Relaxed structures from a DFT study of interstitial H in amorphous In-Zn oxide (In:Zn = 1:3)

They can include metastable forms and reference structures, such as a clean host or a free molecule. Learned potentials proposed many of the starting structures, and made any amorphous part.

A periodic cell (HIn18O81Zn54, charge +1), relaxed in r2SCAN:
154
Lattice="12.3602 0 0 0 12.3602 0 0 0 12.3602" pbc="T T T"
O 11.17 9.957 0.081
O 4.963 6.953 0.378
O 1.115 7.985 0.428
Zn 3.581 1.539 0.512
Zn 0.721 9.949 0.503
O 2.863 4.876 0.741
O 11.473 3.266 0.932
In 1.175 3.602 0.886
O 6.801 4.304 0.865
O 3.916 11.9 0.934
O 6.545 0.848 0.953
O 1.589 1.445 1.014
Zn 8.795 3.971 1.033
Zn 11.588 7.062 1.016
Zn 4.035 8.571 1.327
Zn 8.42 0.266 1.387
Zn 2.049 6.522 1.359
O 10.349 12.203 1.45
O 9.676 5.613 1.485
O 8.84 8.603 1.464
Zn 10.873 1.659 1.836
Zn 6.31 2.628 1.778
Zn 5.956 5.879 1.755
O 8.894 2.221 1.907
O 0.315 5.601 1.94
Zn 10.397 9.898 1.878
Zn 2.219 12.049 1.904
O 4.414 2.273 1.997
O 1.169 10.512 2.317
Zn 3.66 3.961 2.403
Zn 11.031 4.57 2.414
In 7.12 9.196 2.442
In 5.463 12.016 2.375
O 5.094 9.764 2.524
Zn 8.96 6.898 2.635
O 11.489 8.237 2.566
O 7.506 11.308 2.567
O 2.875 7.686 2.695
O 6.989 7.093 2.891
Zn 1.082 8.608 2.893
O 1.831 3.629 2.958
O 4.813 5.174 3.302
O 11.832 1.697 3.581
O 2.379 0.28 3.745
Zn 1.414 1.931 3.695
O 6.609 2.333 3.83
Zn 1.189 5.284 3.77
O 10.184 10.504 3.76
In 8.63 2.513 3.971
O 10.053 3.944 4.012
Zn 11.054 12.285 4.048
Zn 3.925 6.664 4.204
Zn 1.461 10.919 4.39
Zn 8.406 11.168 4.35
O 5.226 12.084 4.509
Zn 5.662 3.941 4.599
O 9.429 7.095 4.556
In 10.86 8.673 4.592
O 7.188 9.374 4.595
O 9.305 0.681 4.67
O 0.544 9.041 4.798
In 5.067 9.835 4.82
Zn 3.613 0.932 5.044
O 12.137 4.929 5.045
Zn 11.676 3.032 5.067
O 2.228 6.21 5.128
In 7.205 7.255 5.118
O 7.081 5.116 5.198
Zn 10.27 5.478 5.208
O 2.999 9.858 5.165
O 5.088 7.704 5.423
O 0.075 11.922 5.438
Zn 2.035 8.088 5.582
O 1.659 2.601 5.713
O 4.611 2.581 5.68
In 6.336 1.129 5.776
H 6.872 10.923 6.225
O 7.585 11.579 6.167
O 7.91 2.402 6.523
O 10.175 9.308 6.53
Zn 9.573 1.241 6.557
Zn 0.62 5.651 6.579
O 2.868 0.152 6.716
Zn 11.587 10.664 6.666
In 0.861 1.003 6.772
O 11.322 2.245 6.86
In 3.123 3.644 6.884
In 7.909 4.78 7.015
O 9.949 5.039 7.107
O 12.009 7.209 7.078
O 5.099 10.02 7.13
O 7.953 7.055 7.205
In 2.989 10.422 7.228
Zn 10.075 7.399 7.345
O 4.235 5.367 7.4
Zn 4.833 7.983 7.387
Zn 8.911 10.523 7.412
O 10.227 11.976 7.432
O 2.725 8.12 7.539
O 0.874 10.306 7.637
O 5.885 0.689 7.888
O 1.553 4.785 7.994
Zn 0.716 8.361 8.077
Zn 10.656 3.581 8.197
Zn 3.947 0.656 8.281
Zn 2.83 6.313 8.393
Zn 7.269 2.143 8.488
Zn 6.031 11.121 8.491
O 3.387 2.494 8.663
O 7.013 4.193 8.742
O 7.694 10.043 8.794
O 0.687 0.791 8.911
Zn 5.433 5.392 8.862
O 9.367 2.019 8.971
In 10.897 0.57 9.149
O 5.552 7.408 9.177
In 7.676 7.864 9.199
O 3.123 11.31 9.209
O 9.847 7.821 9.254
In 0.977 11.027 9.616
O 11.286 4.563 9.809
Zn 0.95 4.827 9.875
Zn 1.969 2.001 9.953
O 0.739 8.847 9.97
O 11.184 10.993 9.975
Zn 4.703 2.683 10.156
Zn 10.064 5.985 10.261
O 2.421 6.23 10.332
O 6.657 2.159 10.449
O 5.743 11.351 10.517
O 5.065 4.537 10.621
In 11.073 8.915 10.594
O 8.127 6.187 10.722
Zn 7.62 10.568 10.748
Zn 8.753 1.673 10.864
O 3.6 1.254 10.996
In 7.174 4.325 11.013
O 1.042 3.274 11.084
Zn 2.115 8.016 11.097
O 11.21 1.202 11.192
Zn 5.394 8.129 11.162
O 7.285 8.737 11.239
Zn 11.113 3.261 11.324
In 3.724 11.237 11.262
O 8.525 12.163 11.417
Zn 6.327 0.545 11.464
O 9.072 3.44 11.515
Zn 3.864 5.626 11.639
O 1.476 11.389 11.648
O 10.615 7.202 11.736
O 3.725 9.125 11.698
Zn 10.455 11.709 11.887
Zn 0.526 0.747 11.99
Zn 8.648 7.545 12.17

A periodic cell (HIn18O81Zn54, charge +1), relaxed in HSE06:
154
Lattice="12.3602 0 0 0 12.3602 0 0 0 12.3602" pbc="T T T"
O 11.158 9.969 0.07
O 4.96 6.95 0.374
O 1.112 7.992 0.424
Zn 3.579 1.522 0.516
Zn 0.709 9.957 0.499
O 2.838 4.874 0.729
O 11.481 3.264 0.932
In 1.173 3.592 0.885
O 6.805 4.305 0.856
O 3.921 11.887 0.939
O 6.534 0.828 0.961
O 1.59 1.446 1.009
Zn 8.791 3.978 1.022
Zn 11.586 7.069 1.019
Zn 4.034 8.564 1.327
Zn 8.412 0.266 1.391
Zn 2.029 6.519 1.357
O 10.337 12.212 1.439
O 9.675 5.614 1.499
O 8.817 8.607 1.472
Zn 10.862 1.664 1.842
Zn 6.315 2.62 1.777
Zn 5.958 5.878 1.761
O 8.884 2.228 1.911
Zn 10.383 9.902 1.872
Zn 2.224 12.054 1.911
O 4.421 2.303 1.968
O 0.308 5.61 1.95
O 1.17 10.518 2.311
Zn 3.651 3.971 2.388
Zn 11.03 4.569 2.411
In 5.47 11.985 2.37
In 7.12 9.186 2.475
O 5.104 9.755 2.529
Zn 8.965 6.906 2.646
O 11.475 8.253 2.562
O 7.502 11.294 2.568
O 2.865 7.682 2.686
O 1.824 3.631 2.947
O 6.994 7.091 2.905
Zn 1.075 8.62 2.887
O 4.809 5.168 3.304
O 11.829 1.701 3.583
O 2.376 0.29 3.747
Zn 1.41 1.941 3.705
O 6.623 2.345 3.841
Zn 1.179 5.274 3.78
O 10.185 10.513 3.762
In 8.632 2.506 3.965
O 10.038 3.94 4.013
Zn 11.059 12.292 4.071
Zn 3.92 6.659 4.201
Zn 8.412 11.19 4.339
Zn 1.465 10.924 4.39
O 5.234 12.081 4.499
Zn 5.671 3.945 4.607
O 9.443 7.107 4.567
In 10.857 8.69 4.579
O 7.171 9.368 4.612
O 9.314 0.698 4.678
O 0.535 9.041 4.792
In 5.059 9.831 4.826
O 12.13 4.915 5.049
Zn 3.613 0.919 5.054
Zn 11.645 3.028 5.07
O 2.218 6.224 5.12
In 7.202 7.256 5.126
O 7.071 5.134 5.232
Zn 10.264 5.473 5.212
O 2.999 9.862 5.173
O 5.088 7.706 5.421
O 0.084 11.928 5.451
Zn 2.025 8.096 5.585
O 1.688 2.587 5.728
O 4.619 2.572 5.687
In 6.331 1.133 5.774
H 6.889 10.915 6.189
O 7.588 11.578 6.153
O 7.897 2.386 6.531
O 10.188 9.316 6.516
Zn 9.569 1.242 6.576
Zn 0.621 5.649 6.575
O 2.86 0.141 6.723
Zn 11.597 10.67 6.678
In 0.865 1.008 6.772
O 11.332 2.239 6.861
In 3.136 3.625 6.899
In 7.908 4.804 7.031
O 9.935 5.021 7.103
O 12.016 7.2 7.105
O 5.081 10.023 7.124
O 7.959 7.063 7.211
In 2.983 10.422 7.229
O 4.232 5.34 7.414
Zn 10.086 7.434 7.354
Zn 4.825 7.994 7.386
Zn 8.915 10.526 7.4
O 10.232 11.974 7.443
O 2.724 8.112 7.542
O 0.883 10.301 7.646
O 5.881 0.678 7.875
O 1.555 4.772 7.989
Zn 0.728 8.36 8.09
Zn 10.651 3.579 8.2
Zn 3.946 0.645 8.278
Zn 2.828 6.295 8.387
Zn 7.261 2.148 8.476
Zn 6.034 11.116 8.476
O 3.403 2.485 8.666
O 7.018 4.197 8.74
O 7.692 10.037 8.779
O 0.691 0.784 8.903
Zn 5.44 5.396 8.867
O 9.393 2.005 8.963
In 10.915 0.561 9.148
O 5.564 7.409 9.167
In 7.681 7.864 9.198
O 3.12 11.298 9.213
O 9.846 7.843 9.265
In 0.983 11.024 9.616
O 11.286 4.566 9.816
Zn 1.984 2.002 9.946
Zn 0.95 4.821 9.872
O 0.733 8.854 9.98
O 11.198 10.992 9.968
Zn 4.715 2.68 10.162
Zn 10.067 5.997 10.268
O 2.425 6.232 10.331
O 6.669 2.156 10.441
O 5.735 11.353 10.514
O 5.079 4.532 10.625
In 11.08 8.923 10.598
O 8.126 6.183 10.711
Zn 7.606 10.568 10.725
Zn 8.755 1.679 10.84
O 3.614 1.248 10.995
In 7.18 4.327 11.01
O 1.05 3.264 11.083
Zn 2.115 8.018 11.096
O 11.216 1.193 11.184
Zn 5.398 8.127 11.16
O 7.29 8.734 11.221
Zn 11.114 3.254 11.324
In 3.726 11.235 11.26
O 8.512 12.166 11.402
Zn 6.341 0.542 11.462
O 9.068 3.442 11.508
Zn 3.864 5.612 11.639
O 1.48 11.39 11.638
O 10.608 7.221 11.737
O 3.732 9.13 11.694
Zn 10.437 11.718 11.879
Zn 0.533 0.744 11.985
Zn 8.648 7.56 12.162

A periodic cell (HIn18O81Zn54, charge +1), relaxed in r2SCAN:
154
Lattice="12.3602 0 0 0 12.3602 0 0 0 12.3602" pbc="T T T"
Zn 8.907 6.903 0.084
O 11.204 9.942 0.108
O 4.932 6.957 0.369
Zn 0.805 9.947 0.401
O 1.186 8.025 0.451
Zn 3.535 1.517 0.594
O 2.837 4.909 0.751
O 8.361 8.629 0.783
O 11.472 3.325 0.936
In 1.18 3.609 0.868
O 6.761 4.275 0.881
Zn 8.731 3.805 1.016
Zn 11.7 7.266 1.008
O 3.885 11.87 1.007
O 6.597 0.868 1.09
O 1.506 1.438 1.081
Zn 4.082 8.586 1.33
O 9.423 5.598 1.417
Zn 2.088 6.554 1.397
O 10.485 12.254 1.4
Zn 8.497 0.257 1.491
Zn 5.929 5.899 1.732
Zn 10.954 1.708 1.912
Zn 6.241 2.636 1.872
Zn 2.172 12.011 1.926
O 8.995 2.176 2
O 4.346 2.319 2.043
O 0.283 5.721 1.98
Zn 10.977 10.372 2.045
Zn 10.995 4.716 2.266
O 0.927 10.589 2.301
In 5.529 11.882 2.347
Zn 3.625 4.016 2.435
O 11.468 8.398 2.538
In 7.268 9.098 2.474
O 5.208 9.69 2.532
O 7.605 11.233 2.58
O 2.871 7.755 2.716
O 7.04 7.026 2.933
Zn 1.093 8.669 2.929
O 1.784 3.663 2.957
Zn 8.652 5.995 3.146
O 4.794 5.22 3.31
Zn 1.444 1.92 3.625
O 11.831 1.814 3.683
O 2.367 0.264 3.758
O 6.675 2.43 3.844
O 9.746 4.385 3.789
Zn 1.131 5.32 3.761
O 10.226 10.625 3.862
In 8.711 2.635 4.052
Zn 3.912 6.708 4.221
Zn 11.079 0.049 4.255
Zn 1.48 10.925 4.446
Zn 8.373 11.224 4.442
In 10.786 8.687 4.531
O 5.248 12.08 4.455
Zn 5.658 3.99 4.614
O 7.269 9.358 4.605
O 9.338 0.792 4.682
O 9.441 7.068 4.674
O 0.502 9.053 4.817
In 5.139 9.87 4.858
Zn 3.661 0.892 5.027
O 12.139 4.853 5.083
O 2.18 6.247 5.108
O 7.111 5.177 5.171
In 7.217 7.323 5.239
O 3.012 9.859 5.154
Zn 11.993 2.971 5.299
Zn 10.354 5.468 5.348
O 5.097 7.714 5.429
O 0.141 11.929 5.499
O 4.616 2.582 5.636
Zn 2.018 8.125 5.594
In 6.412 1.152 5.704
O 1.65 2.556 5.752
O 7.615 11.74 6.198
O 7.957 2.52 6.459
O 10.204 9.27 6.506
Zn 9.495 1.189 6.623
Zn 0.695 5.671 6.573
O 2.958 0.132 6.735
Zn 11.633 10.6 6.656
In 0.96 0.928 6.87
In 3.167 3.566 6.922
O 11.358 2.169 6.968
In 7.904 4.762 7.008
O 5.067 9.965 7.07
O 9.94 5.002 7.18
O 12.014 7.15 7.156
Zn 8.928 10.546 7.245
O 7.953 7.041 7.273
In 3.004 10.399 7.252
O 4.249 5.32 7.37
Zn 10.073 7.428 7.358
Zn 4.824 7.959 7.395
O 10.305 11.94 7.407
O 2.716 8.088 7.542
O 0.897 10.275 7.659
O 5.913 0.769 7.832
Zn 6.387 11.197 7.76
O 1.583 4.736 7.985
Zn 0.722 8.329 8.123
Zn 10.643 3.52 8.221
Zn 4.035 0.564 8.369
Zn 2.854 6.27 8.379
Zn 7.237 2.148 8.496
O 3.403 2.415 8.692
O 7.006 4.176 8.738
O 7.728 10.057 8.657
O 9.311 1.95 8.927
Zn 5.429 5.366 8.856
O 0.71 0.753 8.971
In 10.909 0.549 9.129
O 5.517 7.358 9.152
In 7.658 7.895 9.246
O 3.101 11.288 9.231
O 9.839 7.82 9.28
In 0.973 11 9.645
O 11.29 4.525 9.794
Zn 0.943 4.809 9.854
Zn 1.969 1.977 9.996
O 0.712 8.841 10.01
O 11.175 10.978 9.996
Zn 10.095 5.987 10.148
Zn 4.687 2.652 10.213
O 2.413 6.218 10.315
O 6.642 2.189 10.493
Zn 7.426 10.715 10.507
O 5.045 4.528 10.62
In 11.026 8.896 10.645
O 5.673 11.559 10.607
O 8.161 6.155 10.738
Zn 8.76 1.633 10.84
In 7.161 4.307 11.005
O 7.069 8.887 11.047
O 3.537 1.285 11.081
O 1.04 3.282 11.095
Zn 2.122 7.997 11.075
Zn 5.297 8.15 11.107
O 11.182 1.216 11.163
Zn 11.106 3.256 11.321
In 3.739 11.27 11.28
O 8.501 12.152 11.408
O 9.065 3.399 11.502
Zn 6.359 0.62 11.604
Zn 3.851 5.617 11.63
O 10.79 7.07 11.711
O 3.675 9.144 11.714
O 1.487 11.431 11.665
Zn 10.385 11.649 11.84
Zn 0.45 0.733 12.035
H 7.785 8.84 12.313

A periodic cell (HIn18O81Zn54, charge +1), relaxed in HSE06:
154
Lattice="12.3602 0 0 0 12.3602 0 0 0 12.3602" pbc="T T T"
Zn 8.902 6.908 0.075
O 11.19 9.96 0.09
O 4.929 6.949 0.368
O 1.178 8.036 0.448
Zn 0.786 9.957 0.397
Zn 3.541 1.495 0.59
O 2.803 4.909 0.739
O 8.321 8.616 0.797
O 11.489 3.326 0.937
In 1.188 3.58 0.857
O 6.772 4.272 0.877
Zn 8.735 3.815 1.006
Zn 11.691 7.287 1.011
O 3.89 11.86 1.013
O 6.588 0.852 1.105
O 1.513 1.432 1.069
Zn 4.071 8.571 1.328
O 9.436 5.606 1.413
Zn 2.051 6.549 1.395
O 10.474 12.263 1.395
Zn 8.491 0.255 1.498
Zn 5.931 5.892 1.737
Zn 10.947 1.713 1.92
Zn 6.244 2.628 1.875
Zn 2.181 12.016 1.937
O 8.99 2.184 1.999
O 4.35 2.351 2.007
O 0.262 5.761 2.015
Zn 10.964 10.389 2.04
Zn 11.002 4.716 2.262
O 0.935 10.595 2.292
In 5.534 11.859 2.345
Zn 3.611 4.027 2.418
O 11.442 8.434 2.532
In 7.247 9.086 2.485
O 5.204 9.682 2.535
O 7.599 11.214 2.577
O 2.856 7.746 2.706
O 1.771 3.667 2.941
O 7.048 7.018 2.941
Zn 1.081 8.679 2.916
Zn 8.685 6.027 3.139
O 4.79 5.21 3.312
Zn 1.44 1.93 3.636
O 11.829 1.818 3.689
O 2.366 0.276 3.762
O 9.736 4.385 3.786
Zn 1.119 5.312 3.776
O 6.685 2.435 3.858
O 10.225 10.644 3.872
In 8.711 2.641 4.036
Zn 3.907 6.7 4.217
Zn 11.073 0.064 4.285
Zn 1.478 10.931 4.449
Zn 8.368 11.221 4.435
O 5.258 12.072 4.446
In 10.785 8.708 4.524
Zn 5.662 3.99 4.624
O 7.251 9.343 4.603
O 9.338 0.828 4.7
O 9.459 7.081 4.678
O 0.496 9.052 4.804
In 5.13 9.86 4.856
Zn 3.67 0.872 5.036
O 12.131 4.844 5.095
O 2.174 6.257 5.106
O 7.097 5.187 5.207
In 7.214 7.317 5.242
O 3.011 9.863 5.159
Zn 11.999 2.966 5.318
Zn 10.347 5.463 5.348
O 5.098 7.712 5.423
O 0.149 11.938 5.511
O 4.618 2.572 5.643
Zn 2.011 8.132 5.592
In 6.418 1.154 5.705
O 1.66 2.552 5.766
O 7.619 11.743 6.182
O 7.931 2.514 6.49
O 10.212 9.285 6.494
Zn 9.494 1.206 6.642
Zn 0.69 5.673 6.576
O 2.951 0.121 6.74
Zn 11.639 10.611 6.667
In 0.97 0.928 6.872
In 3.175 3.553 6.932
O 11.376 2.163 6.985
In 7.903 4.769 7.021
O 5.052 9.966 7.055
O 9.925 4.979 7.17
O 12.013 7.149 7.173
O 7.959 7.048 7.272
In 3.002 10.397 7.252
Zn 8.938 10.557 7.253
O 4.246 5.294 7.387
Zn 10.077 7.463 7.362
Zn 4.817 7.966 7.39
O 10.309 11.947 7.413
O 2.715 8.081 7.543
O 0.907 10.271 7.661
Zn 6.392 11.184 7.726
O 5.912 0.751 7.822
O 1.585 4.729 7.981
Zn 0.731 8.33 8.129
Zn 10.641 3.523 8.228
Zn 4.037 0.553 8.364
Zn 2.854 6.257 8.377
Zn 7.229 2.153 8.483
O 7.723 10.056 8.648
O 3.42 2.408 8.688
O 7.011 4.183 8.742
O 9.337 1.938 8.92
Zn 5.436 5.37 8.864
O 0.722 0.742 8.963
In 10.931 0.547 9.123
O 5.529 7.36 9.14
In 7.663 7.895 9.24
O 3.104 11.271 9.232
O 9.837 7.838 9.287
In 0.981 10.995 9.639
O 11.293 4.529 9.804
Zn 0.946 4.803 9.853
Zn 1.988 1.974 9.986
O 0.707 8.847 10.014
O 11.192 10.981 9.983
Zn 4.699 2.652 10.215
Zn 10.104 6.001 10.156
O 2.417 6.22 10.316
O 6.655 2.183 10.486
Zn 7.411 10.704 10.497
O 5.06 4.523 10.629
In 11.031 8.908 10.64
O 5.668 11.543 10.649
O 8.164 6.144 10.734
Zn 8.762 1.636 10.813
In 7.169 4.302 11.001
O 7.084 8.872 11.036
O 3.553 1.28 11.073
O 1.05 3.268 11.09
Zn 2.118 7.998 11.075
Zn 5.307 8.149 11.107
O 11.193 1.206 11.153
Zn 11.107 3.248 11.32
In 3.738 11.259 11.281
O 8.49 12.157 11.395
O 9.065 3.395 11.498
Zn 6.379 0.616 11.607
Zn 3.849 5.604 11.632
O 1.494 11.425 11.649
O 10.78 7.1 11.712
O 3.68 9.141 11.71
Zn 10.372 11.664 11.828
Zn 0.463 0.722 12.021
H 7.77 8.834 12.323

A periodic cell (HIn18O81Zn54, charge +1), relaxed in r2SCAN:
154
Lattice="12.3602 0 0 0 12.3602 0 0 0 12.3602" pbc="T T T"
O 11.174 9.948 0.088
Zn 8.967 7.054 0.173
O 4.929 6.967 0.368
O 1.202 8.037 0.472
Zn 0.713 9.996 0.523
Zn 3.562 1.548 0.566
O 2.868 4.886 0.751
O 11.466 3.332 0.919
In 1.178 3.625 0.863
O 6.761 4.293 0.873
Zn 8.741 3.865 1.007
Zn 11.769 7.176 0.973
O 8.621 8.801 0.986
O 3.95 11.904 0.957
O 6.608 0.877 1.062
O 1.544 1.451 1.092
Zn 4.048 8.607 1.344
O 9.452 5.64 1.419
Zn 2.131 6.542 1.387
O 10.401 12.241 1.441
Zn 8.468 0.271 1.513
Zn 5.908 5.892 1.734
Zn 10.909 1.706 1.834
Zn 10.266 9.861 1.813
Zn 6.282 2.641 1.866
O 0.324 5.654 1.947
Zn 2.28 12 1.92
O 8.958 2.222 1.974
O 4.386 2.293 2.041
Zn 10.998 4.704 2.279
O 1.171 10.519 2.342
Zn 3.636 3.975 2.445
In 5.522 11.927 2.367
O 11.446 8.285 2.51
In 7.226 9.106 2.475
O 5.173 9.709 2.54
O 7.55 11.259 2.606
O 2.884 7.715 2.731
O 7.022 7.025 2.913
Zn 1.068 8.625 2.909
O 1.797 3.636 2.954
Zn 8.653 6.017 3.139
O 4.794 5.2 3.31
Zn 1.391 1.866 3.515
O 11.793 1.777 3.619
O 10.098 10.492 3.71
O 2.387 0.276 3.752
O 9.728 4.375 3.778
Zn 1.16 5.29 3.76
O 6.687 2.413 3.853
In 8.734 2.594 4.039
Zn 11.035 12.272 4.001
Zn 3.918 6.688 4.228
Zn 1.473 10.908 4.391
In 10.789 8.66 4.511
Zn 8.338 11.186 4.456
O 5.23 12.093 4.48
O 9.346 0.722 4.629
Zn 5.667 3.977 4.609
O 7.223 9.352 4.614
O 9.425 7.056 4.686
O 0.489 9.002 4.798
In 5.108 9.87 4.858
Zn 3.632 0.943 5.036
O 12.135 4.833 5.053
O 2.184 6.219 5.123
Zn 12.002 2.936 5.233
O 7.098 5.179 5.174
In 7.201 7.321 5.242
O 2.991 9.851 5.16
Zn 10.352 5.448 5.328
O 5.083 7.704 5.446
O 0.07 11.901 5.392
Zn 2.02 8.109 5.581
In 6.41 1.145 5.711
O 1.642 2.542 5.746
O 4.615 2.603 5.65
O 7.615 11.722 6.225
O 7.98 2.493 6.46
O 10.191 9.272 6.487
Zn 9.54 1.149 6.555
Zn 0.669 5.66 6.558
Zn 11.613 10.611 6.619
O 2.926 0.138 6.728
In 0.904 0.89 6.805
O 11.337 2.166 6.916
In 3.141 3.587 6.911
In 7.918 4.751 6.991
O 5.051 9.966 7.081
O 9.949 5.009 7.168
O 12.011 7.15 7.152
In 2.985 10.41 7.244
O 7.947 7.034 7.275
Zn 10.074 7.418 7.342
Zn 8.919 10.53 7.26
O 4.235 5.352 7.393
Zn 4.81 7.967 7.41
O 10.296 11.929 7.429
O 2.712 8.098 7.547
O 0.876 10.305 7.642
O 5.911 0.776 7.838
Zn 6.369 11.194 7.765
O 1.567 4.748 7.982
Zn 0.713 8.352 8.096
Zn 10.642 3.514 8.2
Zn 4.017 0.587 8.343
Zn 2.822 6.284 8.387
Zn 7.264 2.157 8.491
O 3.408 2.442 8.679
O 7.034 4.212 8.746
O 7.709 10.015 8.685
Zn 5.439 5.382 8.845
O 0.694 0.767 8.934
O 9.332 1.983 8.946
In 10.895 0.555 9.146
O 5.562 7.407 9.204
In 7.69 7.873 9.249
O 3.093 11.303 9.223
O 9.843 7.823 9.273
In 0.969 11.021 9.644
O 11.279 4.536 9.784
Zn 0.928 4.825 9.852
Zn 1.958 1.991 9.958
O 0.721 8.853 9.986
O 11.182 10.994 10.007
Zn 4.692 2.674 10.19
Zn 10.082 5.987 10.194
O 2.401 6.24 10.327
O 6.645 2.214 10.484
Zn 7.473 10.801 10.467
O 5.054 4.554 10.608
In 11.047 8.914 10.618
O 5.686 11.553 10.582
Zn 8.742 1.684 10.848
O 8.153 6.248 10.816
In 7.163 4.357 11.013
O 3.536 1.303 11.056
O 1.044 3.292 11.085
Zn 2.107 8.033 11.091
Zn 5.272 8.116 11.112
O 11.223 1.22 11.186
O 7.099 8.958 11.167
Zn 11.118 3.258 11.304
In 3.74 11.271 11.261
O 8.537 12.189 11.35
O 9.069 3.454 11.489
Zn 6.334 0.636 11.583
Zn 3.838 5.617 11.619
O 10.81 7.092 11.697
O 3.693 9.153 11.71
O 1.482 11.412 11.678
Zn 10.415 11.707 11.881
Zn 0.51 0.741 12.032
H 7.629 8.888 12.015

A periodic cell (HIn18O81Zn54, charge +1), relaxed in HSE06:
154
Lattice="12.3602 0 0 0 12.3602 0 0 0 12.3602" pbc="T T T"
O 11.151 9.961 0.072
Zn 8.961 7.059 0.166
O 4.93 6.964 0.367
O 1.191 8.044 0.469
Zn 0.687 10 0.519
Zn 3.555 1.528 0.577
O 2.845 4.89 0.743
O 11.473 3.328 0.918
In 1.173 3.629 0.852
O 6.767 4.29 0.867
Zn 8.739 3.877 0.998
Zn 11.759 7.186 0.977
O 8.593 8.799 0.996
O 3.963 11.892 0.961
O 6.6 0.862 1.077
O 1.539 1.452 1.109
Zn 4.046 8.595 1.344
O 9.465 5.648 1.415
Zn 2.106 6.542 1.386
O 10.377 12.248 1.42
Zn 8.456 0.275 1.533
Zn 5.912 5.885 1.74
Zn 10.885 1.707 1.839
Zn 10.249 9.873 1.808
Zn 6.282 2.634 1.87
Zn 2.311 11.956 1.93
O 8.944 2.236 1.979
O 4.389 2.32 2.02
O 0.313 5.666 1.957
Zn 10.998 4.696 2.278
O 1.161 10.517 2.337
Zn 3.621 3.983 2.435
In 5.53 11.906 2.37
O 11.425 8.305 2.506
In 7.214 9.094 2.487
O 5.175 9.702 2.542
O 7.544 11.243 2.609
O 2.873 7.709 2.723
O 1.782 3.633 2.939
O 7.031 7.019 2.919
Zn 1.057 8.629 2.904
Zn 8.688 6.053 3.133
O 4.789 5.191 3.312
Zn 1.37 1.829 3.395
O 11.791 1.771 3.612
O 2.387 0.275 3.746
O 10.099 10.507 3.718
O 9.716 4.374 3.775
Zn 1.152 5.277 3.769
O 6.695 2.419 3.868
In 8.729 2.603 4.033
Zn 11.03 12.285 4.043
Zn 3.915 6.683 4.225
Zn 1.471 10.91 4.396
Zn 8.333 11.184 4.45
In 10.788 8.68 4.505
O 5.232 12.091 4.471
O 9.345 0.754 4.643
Zn 5.67 3.979 4.622
O 7.207 9.336 4.613
O 9.444 7.067 4.695
O 0.481 9.002 4.791
In 5.101 9.864 4.857
Zn 3.619 0.949 5.038
O 12.133 4.822 5.06
O 2.177 6.231 5.115
Zn 12.059 2.922 5.231
O 7.085 5.189 5.211
In 7.198 7.315 5.245
O 2.991 9.852 5.166
Zn 10.348 5.435 5.327
O 5.084 7.705 5.442
O 0.081 11.909 5.411
Zn 2.013 8.115 5.582
In 6.409 1.145 5.709
O 4.62 2.597 5.662
O 1.671 2.539 5.78
O 7.616 11.722 6.209
O 7.959 2.489 6.481
O 10.199 9.288 6.476
Zn 9.549 1.172 6.569
Zn 0.669 5.662 6.556
Zn 11.62 10.623 6.637
O 2.922 0.125 6.73
In 0.918 0.895 6.811
O 11.36 2.166 6.914
In 3.154 3.576 6.932
In 7.918 4.759 7.005
O 5.035 9.968 7.068
O 9.936 4.994 7.16
O 12.015 7.149 7.169
In 2.981 10.41 7.243
O 7.951 7.042 7.274
Zn 10.079 7.449 7.343
Zn 8.926 10.543 7.264
O 4.235 5.33 7.413
Zn 4.805 7.977 7.407
O 10.298 11.939 7.436
O 2.711 8.094 7.55
O 0.885 10.301 7.652
Zn 6.373 11.181 7.729
O 5.911 0.759 7.826
O 1.57 4.748 7.982
Zn 0.722 8.353 8.107
Zn 10.652 3.518 8.195
Zn 4.019 0.579 8.335
Zn 2.824 6.275 8.389
Zn 7.256 2.162 8.476
O 3.425 2.434 8.685
O 7.703 10.008 8.672
O 7.04 4.219 8.75
O 0.703 0.758 8.929
O 9.364 1.975 8.934
Zn 5.448 5.389 8.857
In 10.916 0.551 9.144
O 5.576 7.412 9.199
In 7.696 7.872 9.242
O 3.092 11.291 9.227
O 9.841 7.841 9.28
In 0.977 11.018 9.645
O 11.282 4.539 9.791
Zn 0.93 4.822 9.852
Zn 1.973 1.988 9.956
O 0.715 8.861 9.995
O 11.198 10.994 9.995
Zn 4.701 2.67 10.203
Zn 10.088 5.999 10.2
O 2.408 6.245 10.331
O 6.655 2.209 10.476
Zn 7.453 10.792 10.45
O 5.068 4.549 10.617
In 11.05 8.922 10.616
O 5.678 11.544 10.617
Zn 8.743 1.693 10.814
O 8.152 6.24 10.808
In 7.169 4.354 11.011
O 3.541 1.3 11.063
O 1.052 3.285 11.085
Zn 2.105 8.037 11.093
Zn 5.285 8.122 11.117
O 11.235 1.212 11.178
O 7.115 8.949 11.163
Zn 11.116 3.25 11.302
In 3.74 11.267 11.262
O 8.52 12.196 11.316
O 9.065 3.453 11.485
Zn 6.363 0.631 11.587
Zn 3.843 5.608 11.623
O 10.801 7.116 11.696
O 3.697 9.155 11.707
O 1.484 11.411 11.676
Zn 10.388 11.718 11.864
Zn 0.515 0.732 12.042
H 7.632 8.895 12.015
